Relaxed structures: C2/c Li3TaO4(010) on Pm-3m BaSnO3(100)

1 cell of Li3TaO4(010) on 4 of BaSnO3(100), with [100] along [010]; the film is strained by +0.2% and −2.2% in the plane and +1.2% along its normal. The learned potential PET-MAD placed the film on the substrate, for up to three pairs of terminations. DFT then relaxed up to 6 Å on each side of the interface, with the rest of the substrate held and the rest of the film rigid, and the same atoms of each slab alone.

The interface (20 Ba, 60 Li, 140 O, 20 Sn and 20 Ta atoms), relaxed in r2SCAN+rVV10:
260
Lattice="-8.2465 0 0 -4.1233 -8.2465 0 0 0 53.76" pbc="T T F"
O -10.311 -6.186 6.795
O -6.188 -6.186 6.795
O -6.188 -2.063 6.795
O -2.065 -2.063 6.795
Ba -8.245 -4.125 6.919
Ba -4.122 -4.125 6.919
Ba -8.245 -0.001 6.919
Ba -4.122 -0.001 6.919
Sn -10.309 -6.187 8.834
Sn -6.186 -6.187 8.834
Sn -6.186 -2.064 8.834
Sn -2.063 -2.064 8.834
O -8.246 -6.187 8.855
O -4.123 -6.187 8.855
O -10.308 -4.125 8.856
O -6.184 -4.125 8.856
O -8.246 -2.063 8.855
O -4.123 -2.063 8.855
O -6.184 -0.002 8.856
O -2.061 -0.002 8.856
O -10.309 -6.184 10.905
O -6.186 -6.184 10.905
Ba -8.249 -4.126 10.934
Ba -4.126 -4.126 10.934
O -6.186 -2.061 10.905
O -2.063 -2.061 10.905
Ba -4.126 -0.003 10.934
Ba -0.003 -0.003 10.934
Sn -10.308 -6.185 12.968
O -8.246 -6.185 12.968
Sn -6.185 -6.185 12.968
O -4.123 -6.185 12.968
O -6.185 -4.123 12.968
O -2.062 -4.123 12.968
O -8.246 -2.062 12.968
Sn -6.185 -2.062 12.968
O -4.123 -2.062 12.968
Sn -2.062 -2.062 12.968
O -6.185 0 12.968
O -2.062 0 12.968
O -10.308 -6.185 15.03
O -6.185 -6.185 15.03
Ba -8.247 -4.123 15.03
Ba -4.123 -4.123 15.03
O -6.185 -2.062 15.03
O -2.062 -2.062 15.03
Ba -4.123 0 15.03
Ba 0 0 15.03
Sn -10.308 -6.185 17.091
O -8.246 -6.185 17.091
Sn -6.185 -6.185 17.091
O -4.123 -6.185 17.091
O -6.185 -4.123 17.091
O -2.062 -4.123 17.091
O -8.246 -2.062 17.091
Sn -6.185 -2.062 17.091
O -4.123 -2.062 17.091
Sn -2.062 -2.062 17.091
O -6.185 0 17.091
O -2.062 0 17.091
O -10.308 -6.185 19.153
O -6.185 -6.185 19.153
Ba -8.247 -4.123 19.153
Ba -4.123 -4.123 19.153
O -6.185 -2.062 19.153
O -2.062 -2.062 19.153
Ba -4.123 0 19.153
Ba 0 0 19.153
O -10.301 -8.241 21.23
Sn -10.307 -6.179 21.202
O -8.247 -6.176 21.213
Sn -6.185 -6.186 21.213
O -4.121 -6.196 21.218
O -6.177 -4.123 21.215
O -2.068 -4.122 21.194
O -8.247 -2.059 21.181
Sn -6.189 -2.06 21.207
O -4.123 -2.058 21.249
Sn -2.057 -2.067 21.205
O -2.068 -0.006 21.224
Ba -8.238 -8.22 23.305
Ba -4.133 -8.229 23.313
O -6.19 -6.184 23.267
O -10.302 -6.12 23.258
Ba -8.227 -4.141 23.326
Ba -4.138 -4.146 23.316
O -6.262 -2.079 23.255
O -1.985 -2.107 23.267
O -6.199 -8.23 25.328
Sn -10.306 -6.234 25.27
O -8.241 -6.158 25.325
Sn -6.182 -6.173 25.332
O -4.128 -6.213 25.31
O -6.16 -4.121 25.314
Sn -6.144 -2.063 25.264
O -4.117 -2.053 25.263
Sn -2.099 -2.018 25.266
O -6.188 -0.017 25.271
O -2.093 -4.114 25.505
O -8.259 -2.071 25.5
Li -10.297 -8.18 27.422
Li -4.108 -6.48 27.38
O -10.341 -6.123 27.353
Li -8.242 -6.11 27.386
Li -5.941 -4.082 27.36
O -6.258 -2.077 27.363
O -2.003 -2.123 27.382
Li -4.199 -2.021 27.413
Li -2.14 -0.011 27.4
O -6.167 -6.137 27.54
Ta -2.206 -4.207 27.708
O -8.421 -4.004 27.681
O -4.048 -3.981 27.701
Ta -8.174 -1.98 27.702
O -8.297 -0.123 27.664
O -4.154 -0.05 27.713
Ta -6.045 -6.143 29.519
Ta -8.4 -8.229 29.553
O -2.093 -4.168 29.59
O -8.234 -2.052 29.587
O -10.265 -8.2 29.73
O -6.283 -8.107 29.709
O -8.151 -6.26 29.693
O -4.198 -6.21 29.685
Li -8.313 -4.154 29.704
Li -4.112 -3.989 29.698
O -6.204 -4.204 29.806
Li -6.2 -2.123 29.808
Li -8.135 -0.001 29.752
Li -10.474 -6.188 29.946
Li -2.015 -1.982 29.854
O -4.105 -1.943 29.852
O -6.162 -6.08 31.629
Li -10.175 -4.116 31.631
Li -8.375 -2.051 31.644
O -4.141 -0.076 31.719
Li -6.184 -8.122 31.795
Li -8.256 -6.264 31.797
Li -4.082 -6.126 31.751
O -8.188 -4.08 31.835
O -4.228 -4.005 31.822
O -6.107 -2.159 31.819
O -2.12 -2.1 31.836
Li -6.268 -0.052 31.754
O -10.308 -6.122 31.936
O -0.027 -0.041 31.939
Ta -6.324 -4.133 31.977
Ta -3.988 -2.022 31.981
Ta -10.181 -6.163 33.816
Ta -0.146 -0.011 33.816
O -6.208 -4.182 33.859
O -4.117 -1.991 33.858
O -6.131 -8.18 33.969
O -10.412 -8.133 33.978
O -4.037 -6.286 33.979
O -8.319 -6.239 33.968
Li -4.192 -4.18 34.039
Li -8.249 -4.029 33.996
Li -2.077 -2.144 33.997
Li -6.135 -1.993 34.038
O -10.335 -4.215 34.111
O -8.238 -1.958 34.106
Li -6.336 -6.173 34.161
Li -3.991 0.001 34.16
Li -6.054 -4.12 35.909
Li -4.273 -2.053 35.912
O -10.299 -6.083 35.962
Li -8.196 -6.114 36.031
O -8.275 -0.091 35.961
Li -2.131 -0.059 36.029
Li -10.312 -8.154 36.075
Li -4.14 -6.265 36.07
O -4.069 -4.058 36.103
O -8.351 -4.01 36.092
O -1.975 -2.163 36.092
O -6.258 -2.115 36.099
O -6.182 -6.113 36.211
O -4.145 -0.059 36.211
Ta -2.207 -4.137 36.253
Ta -8.12 -2.037 36.254
Ta -6.057 -6.163 38.096
O -10.332 -4.182 38.139
O -8.24 -1.991 38.138
Ta -4.269 -0.011 38.095
O -10.254 -8.18 38.248
O -4.196 -6.239 38.247
O -6.289 -8.133 38.258
O -8.161 -6.286 38.258
Li -8.315 -4.18 38.319
Li -4.126 -4.029 38.276
Li -6.2 -2.144 38.277
Li -2.012 -1.993 38.318
Li -10.459 -6.173 38.44
O -6.212 -4.215 38.391
O -4.115 -1.958 38.386
Li -8.114 0.001 38.44
O -6.175 -6.083 40.241
Li -10.177 -4.12 40.188
Li -8.396 -2.053 40.192
O -4.151 -0.091 40.24
Li -8.263 -6.265 40.349
Li -4.073 -6.114 40.31
Li -6.254 -0.059 40.309
Li -6.189 -8.154 40.355
O -8.192 -4.058 40.382
O -4.228 -4.01 40.371
O -6.098 -2.163 40.372
O -2.135 -2.115 40.378
O -10.305 -6.113 40.491
Ta -6.33 -4.137 40.533
Ta -3.997 -2.037 40.533
O -8.269 -0.059 40.49
Ta -10.181 -6.163 42.376
O -6.208 -4.182 42.419
O -4.117 -1.991 42.417
Ta -0.146 -0.011 42.375
O -6.131 -8.18 42.528
O -10.412 -8.133 42.537
O -4.037 -6.286 42.538
O -8.319 -6.239 42.527
Li -4.184 -4.183 42.604
Li -8.249 -4.029 42.556
Li -2.077 -2.144 42.557
O -8.238 -1.956 42.648
Li -6.142 -1.991 42.602
Li -8.12 -8.239 42.694
Li -6.329 -6.18 42.694
O -10.337 -4.217 42.65
O -10.299 -6.086 44.522
Li -6.051 -4.107 44.456
Li -4.276 -2.068 44.456
O -8.274 -0.088 44.522
Li -10.319 -8.148 44.628
Li -4.127 -6.277 44.626
Li -8.218 -6.106 44.552
O -4.081 -4.069 44.644
O -8.347 -4.019 44.636
O -1.978 -2.154 44.638
O -6.244 -2.105 44.641
Li -2.105 -0.067 44.552
O -6.181 -6.137 44.736
O -4.144 -0.038 44.734
Ta -2.215 -4.124 44.817
Ta -8.11 -2.05 44.817
Ta -6.093 -6.11 46.59
Ta -4.229 -0.068 46.588
O -2.095 -4.18 46.677
O -8.228 -1.996 46.676
O -10.209 -8.147 46.838
O -4.236 -6.273 46.84
Li -12.19 -8.219 46.877
O -6.325 -8.129 46.913
O -8.122 -6.294 46.912
Li -10.497 -6.2 46.876
Li -8.27 -4.206 46.886
Li -4.178 -3.935 46.859
Li -6.145 -2.244 46.86
Li -2.052 -1.971 46.886
O -6.211 -4.264 46.969
O -4.115 -1.913 46.964

The strained slab of C2/c Li3TaO4(010) alone (60 Li, 80 O and 20 Ta atoms), relaxed in r2SCAN+rVV10:
160
Lattice="-8.2465 0 0 -4.1233 -8.2465 0 0 0 33.6" pbc="T T F"
O -10.295 -6.028 6.997
O -8.395 -3.995 7.043
O -1.932 -2.173 7.046
O -8.277 -0.141 6.994
Li -10.364 -8.049 7.103
Li -4.084 -6.368 7.103
Li -8.236 -6.085 7.071
Li -6.005 -4.092 7.087
O -4.021 -4.021 7.13
O -6.304 -2.147 7.129
Li -4.317 -2.075 7.089
Li -2.089 -0.084 7.072
O -6.167 -6.12 7.286
O -4.159 -0.047 7.286
Ta -2.168 -4.187 7.383
Ta -8.157 -1.982 7.382
Ta -8.402 -8.245 9.143
Ta -6.048 -6.169 9.143
O -2.082 -4.155 9.234
O -8.243 -2.013 9.234
O -10.268 -8.191 9.325
O -6.287 -8.14 9.329
O -8.162 -6.274 9.329
O -4.182 -6.223 9.325
Li -4.136 -4.014 9.347
Li -6.19 -2.155 9.349
Li -8.292 -4.193 9.432
O -6.211 -4.211 9.448
O -4.115 -1.956 9.447
Li -2.033 -1.974 9.43
Li -12.241 -8.228 9.529
Li -10.457 -6.186 9.527
O -6.172 -6.084 11.319
Li -10.19 -4.109 11.296
Li -8.383 -2.059 11.3
O -4.155 -0.083 11.318
Li -6.199 -8.128 11.428
Li -8.252 -6.285 11.427
Li -4.078 -6.11 11.378
O -4.224 -4.007 11.442
O -6.102 -2.16 11.441
Li -6.248 -0.057 11.378
O -8.194 -4.071 11.456
O -2.133 -2.097 11.456
O -10.305 -6.12 11.563
Ta -6.323 -4.147 11.605
Ta -4.003 -2.02 11.604
O -8.268 -0.046 11.562
Ta -10.181 -6.159 13.441
Ta -0.146 -0.007 13.441
O -6.209 -4.178 13.484
O -4.118 -1.988 13.483
O -6.132 -8.177 13.594
O -10.413 -8.13 13.603
O -4.038 -6.283 13.603
O -8.319 -6.236 13.593
Li -8.25 -4.025 13.621
Li -2.078 -2.141 13.622
O -10.336 -4.211 13.736
Li -4.193 -4.177 13.664
O -8.239 -1.955 13.731
Li -6.136 -1.989 13.663
Li -8.115 -8.242 13.785
Li -6.337 -6.17 13.786
Li -6.055 -4.117 15.534
Li -4.274 -2.049 15.537
O -10.299 -6.079 15.586
O -8.275 -0.087 15.586
Li -10.313 -8.15 15.7
Li -4.141 -6.261 15.695
Li -8.197 -6.111 15.656
O -4.07 -4.054 15.727
O -8.352 -4.006 15.717
O -1.976 -2.16 15.717
O -6.259 -2.112 15.724
Li -2.131 -0.055 15.654
O -6.182 -6.109 15.836
O -4.146 -0.056 15.836
Ta -2.208 -4.133 15.878
Ta -8.12 -2.033 15.878
Ta -6.058 -6.159 17.721
Ta -4.269 -0.007 17.72
O -10.332 -4.178 17.764
O -8.241 -1.988 17.763
O -10.255 -8.177 17.873
O -6.29 -8.13 17.882
O -8.161 -6.283 17.883
O -4.196 -6.236 17.872
Li -8.316 -4.177 17.944
Li -4.127 -4.025 17.901
Li -6.201 -2.141 17.902
Li -2.013 -1.989 17.943
O -6.213 -4.211 18.015
O -4.116 -1.955 18.011
Li -12.238 -8.242 18.065
Li -10.46 -6.17 18.065
Li -10.178 -4.117 19.813
Li -8.397 -2.049 19.817
O -6.176 -6.079 19.866
Li -4.074 -6.111 19.935
Li -6.255 -0.055 19.934
O -4.152 -0.087 19.865
Li -6.189 -8.15 19.98
Li -8.264 -6.261 19.974
O -8.193 -4.054 20.007
O -4.229 -4.006 19.996
O -6.099 -2.16 19.997
O -2.135 -2.112 20.003
O -10.306 -6.109 20.116
O -8.269 -0.056 20.115
Ta -6.331 -4.133 20.157
Ta -3.997 -2.033 20.158
Ta -10.181 -6.159 22
O -6.209 -4.178 22.043
O -4.118 -1.988 22.042
Ta -0.146 -0.007 22
O -6.132 -8.177 22.153
O -10.413 -8.13 22.162
O -4.038 -6.283 22.163
O -8.319 -6.236 22.152
Li -4.185 -4.179 22.228
Li -8.25 -4.025 22.18
Li -2.078 -2.141 22.181
Li -6.143 -1.988 22.226
Li -8.121 -8.236 22.319
Li -6.329 -6.176 22.319
O -10.338 -4.213 22.275
O -8.238 -1.952 22.273
O -10.3 -6.083 24.147
Li -6.051 -4.104 24.08
Li -4.277 -2.064 24.081
O -8.275 -0.084 24.146
Li -8.219 -6.102 24.177
Li -2.106 -0.064 24.177
Li -10.32 -8.145 24.253
Li -4.128 -6.273 24.251
O -4.082 -4.065 24.269
O -8.347 -4.015 24.261
O -1.979 -2.15 24.263
O -6.245 -2.101 24.265
O -6.181 -6.133 24.361
Ta -2.215 -4.121 24.442
Ta -8.111 -2.046 24.442
O -4.145 -0.034 24.359
Ta -6.094 -6.106 26.215
Ta -4.229 -0.064 26.213
O -2.096 -4.177 26.301
O -8.229 -1.992 26.301
Li -12.191 -8.216 26.502
O -10.209 -8.143 26.463
O -6.326 -8.125 26.538
O -8.123 -6.29 26.537
O -4.237 -6.269 26.464
Li -10.498 -6.196 26.501
Li -8.271 -4.202 26.511
Li -4.178 -3.931 26.484
Li -6.146 -2.24 26.485
Li -2.053 -1.967 26.511
O -6.212 -4.261 26.594
O -4.116 -1.91 26.589

The interface (20 Ba, 60 Li, 140 O, 20 Sn and 20 Ta atoms), relaxed in r2SCAN+rVV10:
260
Lattice="-8.2465 0 0 -4.1233 -8.2465 0 0 0 53.76" pbc="T T F"
Sn -10.31 -6.186 6.698
O -8.248 -6.188 6.68
Sn -6.187 -6.186 6.698
O -4.124 -6.188 6.68
O -10.306 -4.125 6.68
O -6.182 -4.125 6.68
O -8.248 -2.064 6.68
Sn -6.187 -2.063 6.698
O -4.124 -2.064 6.68
Sn -2.063 -2.063 6.698
O -6.182 -0.002 6.68
O -2.059 -0.002 6.68
O -10.308 -6.186 8.724
O -6.185 -6.186 8.724
Ba -8.248 -4.127 8.671
Ba -4.125 -4.127 8.671
O -6.185 -2.063 8.724
O -2.062 -2.063 8.724
Ba -4.125 -0.003 8.671
Ba -0.002 -0.003 8.671
Sn -10.307 -6.187 10.786
O -8.246 -6.185 10.78
Sn -6.184 -6.187 10.786
O -4.122 -6.185 10.78
O -10.306 -4.125 10.781
O -6.183 -4.125 10.781
O -8.246 -2.062 10.78
Sn -6.184 -2.063 10.786
O -4.122 -2.062 10.78
Sn -2.061 -2.063 10.786
O -6.183 -0.002 10.781
O -2.059 -0.002 10.781
O -10.308 -6.185 12.841
O -6.185 -6.185 12.841
Ba -8.247 -4.123 12.841
Ba -4.123 -4.123 12.841
O -6.185 -2.062 12.841
O -2.062 -2.062 12.841
Ba -4.123 0 12.841
Ba 0 0 12.841
Sn -10.308 -6.185 14.903
O -8.246 -6.185 14.903
Sn -6.185 -6.185 14.903
O -4.123 -6.185 14.903
O -6.185 -4.123 14.903
O -2.062 -4.123 14.903
O -8.246 -2.062 14.903
Sn -6.185 -2.062 14.903
O -4.123 -2.062 14.903
Sn -2.062 -2.062 14.903
O -6.185 0 14.903
O -2.062 0 14.903
O -10.308 -6.185 16.964
O -6.185 -6.185 16.964
Ba -8.247 -4.123 16.964
Ba -4.123 -4.123 16.964
O -6.185 -2.062 16.964
O -2.062 -2.062 16.964
Ba -4.123 0 16.964
Ba 0 0 16.964
Sn -10.308 -6.185 19.026
O -8.246 -6.185 19.026
Sn -6.185 -6.185 19.026
O -4.123 -6.185 19.026
O -6.185 -4.123 19.026
O -2.062 -4.123 19.026
O -8.246 -2.062 19.026
Sn -6.185 -2.062 19.026
O -4.123 -2.062 19.026
Sn -2.062 -2.062 19.026
O -6.185 0 19.026
O -2.062 0 19.026
O -10.294 -6.207 21.08
O -6.197 -6.141 21.08
Ba -8.248 -4.124 21.087
Ba -4.121 -4.118 21.07
O -6.192 -2.072 21.091
O -2.055 -2.071 21.085
Ba -8.245 0 21.074
Ba -4.125 -0.002 21.055
Sn -10.314 -6.172 23.145
O -8.247 -6.188 23.127
Sn -6.179 -6.172 23.137
O -4.122 -6.171 23.07
O -10.301 -4.119 23.094
O -2.064 -0.008 23.059
O -6.192 -4.1 23.237
Sn -6.197 -2.069 23.173
O -4.151 -2.072 23.153
Sn -2.047 -2.076 23.152
O -8.221 -2.049 23.192
O -6.182 -0.013 23.161
Ba -8.212 -8.242 24.935
Ba -4.152 -8.227 25.116
O -6.125 -6.262 25.139
Ba -4.102 -4.165 25.129
O -10.354 -6.128 25.169
O -2.077 -2.063 25.157
Ba -8.333 -4.196 25.309
O -6.156 -1.966 25.364
Li -6.042 -6.33 26.969
Li -10.33 -6.264 27.099
Li -2.015 -1.986 27.058
O -6.019 -3.931 27.366
Ta -6.271 -2.032 27.422
O -8.138 -1.811 27.421
O -10.052 -8.222 27.48
O -8.167 -6.289 27.469
O -4.159 -1.802 27.518
O -2.164 -0.012 27.626
O -2.164 -3.982 27.72
O -4.153 -6.307 27.757
Ta -8.126 -8.096 28.041
Li -4.138 -3.707 27.96
Li -0.323 -0.093 28.05
Li -7.295 -4.898 28.372
O -6.177 -2.002 29.43
Ta -4.271 -6.103 29.602
Ta -10.134 -4.027 29.55
Li -8.098 -1.992 29.75
O -6.143 -5.967 29.817
O -8.265 -4.101 29.8
O -4.032 -4.123 29.81
O -8.218 -8.118 29.879
O -4.142 -8.079 29.934
O -10.421 -5.969 29.851
Li -6.207 -0.018 29.874
O -2.064 -2.103 29.973
Li -4.25 -2.048 29.951
Li -2.041 -0.093 29.957
Li -6.161 -3.857 30.11
Li -8.185 -6.134 30.2
O -4.159 -6.21 31.795
O -2.024 -3.973 31.809
O -10.38 -8.233 31.948
Li -8.379 -8.204 31.865
Li -6.22 -6.149 31.86
Li -10.325 -5.99 31.898
Li -4.087 -4.173 31.933
Li -8.189 -3.976 31.866
O -8.32 -1.888 31.948
Li -6.06 -1.948 31.927
O -4.06 -1.963 31.975
O -1.963 -0.047 31.953
Ta -12.253 -8.144 32.107
O -8.249 -6.164 32.077
O -6.16 -3.961 32.069
Ta -2.181 -2.057 32.099
Ta -8.376 -6.13 33.947
Ta -6.042 -4.035 33.948
O -4.101 -8.11 33.99
O -2.069 -2.055 33.991
O -10.239 -6.053 34.1
O -6.273 -6.006 34.109
O -8.145 -4.159 34.11
O -4.18 -4.112 34.099
Li -4.11 -1.902 34.128
Li -6.184 -0.017 34.129
O -8.223 -8.078 34.238
Li -6.119 -8.112 34.17
Li -8.299 -2.053 34.17
O -6.197 -2.087 34.242
Li -3.975 -6.119 34.292
Li -2.197 -4.046 34.292
Li -4.257 -8.172 36.043
Li -1.915 -1.993 36.04
O -8.259 -6.21 36.092
O -6.16 -3.956 36.093
O -6.242 -8.235 36.23
Li -10.361 -6.178 36.16
Li -6.173 -6.027 36.207
Li -8.248 -4.138 36.201
Li -4.057 -3.987 36.162
O -8.177 -1.93 36.234
O -4.212 -1.883 36.223
O -6.083 -0.036 36.224
O -4.13 -6.179 36.342
O -2.043 -3.985 36.343
Ta -8.104 -8.156 36.385
Ta -6.314 -2.009 36.384
Ta -4.253 -6.13 38.227
Ta -10.165 -4.035 38.227
O -8.225 -8.11 38.269
O -6.193 -2.055 38.27
Li -10.243 -8.112 38.449
O -6.115 -6.053 38.38
O -10.397 -6.006 38.389
O -4.022 -4.159 38.39
O -8.303 -4.112 38.379
Li -8.234 -1.902 38.407
Li -2.061 -0.017 38.408
O -4.099 -8.078 38.517
Li -4.176 -2.053 38.45
O -2.073 -2.087 38.522
Li -8.099 -6.119 38.571
Li -6.32 -4.046 38.572
Li -8.38 -8.172 40.323
Li -6.038 -1.993 40.32
Li -6.238 -6.178 40.44
O -4.136 -6.21 40.372
Li -8.18 -3.987 40.442
O -2.036 -3.956 40.372
O -10.365 -8.235 40.51
Li -10.296 -6.027 40.486
Li -4.124 -4.138 40.481
O -8.335 -1.883 40.503
O -4.053 -1.93 40.514
O -1.959 -0.036 40.503
O -8.253 -6.179 40.622
O -6.166 -3.985 40.622
Ta -12.227 -8.156 40.664
Ta -2.191 -2.009 40.664
O -4.101 -8.11 42.549
Ta -8.376 -6.13 42.506
Ta -6.042 -4.035 42.507
O -2.069 -2.055 42.55
Li -6.126 -8.111 42.733
O -10.239 -6.053 42.659
O -6.273 -6.006 42.669
O -8.145 -4.159 42.669
O -4.18 -4.112 42.658
Li -8.292 -2.056 42.735
Li -4.11 -1.902 42.687
Li -6.184 -0.017 42.688
O -8.222 -8.075 42.779
Li -3.981 -6.112 42.825
Li -2.189 -4.053 42.825
O -6.198 -2.09 42.782
Li -4.261 -8.187 44.587
Li -1.911 -1.98 44.587
Li -10.336 -6.186 44.684
O -8.258 -6.207 44.653
O -6.16 -3.959 44.653
Li -4.079 -3.979 44.683
O -6.229 -8.224 44.772
Li -6.18 -6.021 44.759
Li -8.234 -4.149 44.758
O -8.188 -1.941 44.775
O -4.208 -1.892 44.768
O -6.086 -0.027 44.769
Ta -8.094 -8.169 44.949
O -4.129 -6.157 44.866
O -2.042 -4.01 44.867
Ta -6.322 -1.997 44.948
Ta -4.213 -6.187 46.719
Ta -10.201 -3.983 46.721
O -8.212 -8.115 46.808
O -6.203 -2.053 46.808
Li -10.283 -8.09 47.017
Li -8.051 -6.092 47.008
O -10.433 -6.001 47.044
O -6.07 -6.02 46.969
O -3.983 -4.167 47.043
O -8.343 -4.146 46.971
Li -6.358 -4.073 47.007
Li -4.131 -2.079 47.017
Li -8.285 -1.808 46.99
Li -2.006 -0.117 46.992
O -4.099 -8.033 47.095
O -2.072 -2.137 47.1
